Relaxed surfaces of TiV3S8Se9Pt6Te3 (P3)

Miller indices refer to the conventional cell with roughly a = 6.6 Å, c = 17.4 Å. A slab's termination, or an adsorbate's site, needn't be the most stable one. Unless it was free, the lattice is the bulk crystal's, which may come from another functional.

A (0001) slab (6 Pt, 8 S, 9 Se, 3 Te, 1 Ti and 3 V atoms, net moment 2.8 μB), relaxed in RPBE with the first 15 atoms held:
30
Lattice="6.577 0 0 -3.2885 5.6958 0 0 0 29.6834" pbc="T T F"
Se 2.192 0 3.93
Se -1.096 1.899 3.93
Se 2.192 3.797 3.93
Pt 0 0 5.283
Pt 3.288 1.899 5.283
Pt 0 3.797 5.283
Te 4.385 0 6.771
Te 1.096 1.899 6.771
Te -2.192 3.797 6.771
Se 2.19 0.006 12.14
Se 5.477 1.893 12.14
Se 2.199 3.796 12.14
Pt 0 0 13.427
Pt 3.288 1.899 13.429
Pt 0 3.797 13.412
Se 1.093 1.903 14.725
Se -2.187 3.798 14.725
Se 1.094 5.691 14.725
S 1.669 0.964 19.736
S 4.908 0.963 19.736
S 3.289 3.768 19.736
S 0 3.797 19.759
Ti 0 0 21.198
V 3.288 0 21.2
V -1.644 2.848 21.2
V 1.644 2.848 21.2
S 3.288 1.899 22.64
S 0 1.928 22.661
S -1.619 4.732 22.661
S 1.619 4.732 22.661

A (0001) slab with H added as an adsorbate (1 H, 6 Pt, 8 S, 9 Se, 3 Te, 1 Ti and 3 V atoms, net moment 3.1 μB), relaxed in RPBE with the first 15 atoms held:
31
Lattice="6.577 0 0 -3.2885 5.6958 0 0 0 29.6834" pbc="T T F"
Se 2.192 0 3.93
Se -1.096 1.899 3.93
Se 2.192 3.797 3.93
Pt 0 0 5.283
Pt 3.288 1.899 5.283
Pt 0 3.797 5.283
Te 4.385 0 6.771
Te 1.096 1.899 6.771
Te -2.192 3.797 6.771
Se 2.19 0.006 12.14
Se 5.477 1.893 12.14
Se 2.199 3.796 12.14
Pt 0 0 13.427
Pt 3.288 1.899 13.429
Pt 0 3.797 13.412
Se 1.093 1.903 14.727
Se -2.187 3.798 14.727
Se 1.094 5.691 14.727
S 0 3.797 19.503
S 1.691 0.977 19.742
S 4.886 0.976 19.742
S 3.289 3.743 19.742
Ti 0 0 21.085
V -1.439 2.966 21.118
V 1.44 2.967 21.118
V -0.001 5.459 21.118
S 3.288 1.899 22.306
S 0 1.929 22.628
S -1.618 4.731 22.628
S 1.618 4.732 22.628
H 3.288 1.899 23.664

A (0001) slab with O2H added as an adsorbate (1 H, 2 O, 6 Pt, 8 S, 9 Se, 3 Te, 1 Ti and 3 V atoms, net moment 2.9 μB), relaxed in RPBE with the first 15 atoms held:
33
Lattice="6.577 0 0 -3.2885 5.6958 0 0 0 29.6834" pbc="T T F"
Se 2.192 0 3.93
Se -1.096 1.899 3.93
Se 2.192 3.797 3.93
Pt 0 0 5.283
Pt 3.288 1.899 5.283
Pt 0 3.797 5.283
Te 4.385 0 6.771
Te 1.096 1.899 6.771
Te -2.192 3.797 6.771
Se 2.19 0.006 12.14
Se 5.477 1.893 12.14
Se 2.199 3.796 12.14
Pt 0 0 13.427
Pt 3.288 1.899 13.429
Pt 0 3.797 13.412
Se 1.093 1.903 14.725
Se -2.187 3.798 14.725
Se 1.094 5.691 14.725
S 0.302 3.157 19.527
S 1.993 0.34 19.795
S 5.18 0.324 19.77
S 3.575 3.104 19.775
V -1.148 2.319 21.132
Ti 3.593 5.061 21.121
V 1.725 2.334 21.166
V 0.303 4.807 21.161
S 3.585 1.256 22.288
S 0.281 1.284 22.651
S -1.337 4.076 22.65
S 1.909 4.088 22.671
O 3.878 1.401 23.98
O 2.811 0.81 24.799
H -0.127 5.598 24.919

A (0001) slab (6 Pt, 8 S, 9 Se, 3 Te, 1 Ti and 3 V atoms, net moment 2.9 μB), relaxed in RPBE with the first 15 atoms held:
30
Lattice="6.577 0 0 -3.2885 5.6958 0 0 0 29.6834" pbc="T T F"
Se 2.192 0 3.93
Se -1.096 1.899 3.93
Se 2.192 3.797 3.93
Pt 0 0 5.283
Pt 3.288 1.899 5.283
Pt 0 3.797 5.283
Te 4.385 0 6.771
Te 1.096 1.899 6.771
Te -2.192 3.797 6.771
Se 2.19 0.006 12.14
Se 5.477 1.893 12.14
Se 2.199 3.796 12.14
Pt 0 0 13.427
Pt 3.288 1.899 13.429
Pt 0 3.797 13.412
Se 1.093 1.903 14.725
Se -2.187 3.798 14.725
Se 1.094 5.691 14.725
S 1.954 0.321 19.679
S 5.194 0.322 19.678
S 3.575 3.126 19.678
S 0.287 3.155 19.696
V 1.926 2.213 21.139
V 5.216 2.202 21.143
V 0.291 5.049 21.141
Ti 3.581 5.055 21.143
S 0.287 1.285 22.606
S 3.575 1.257 22.577
S -1.333 4.091 22.606
S 1.905 4.089 22.606
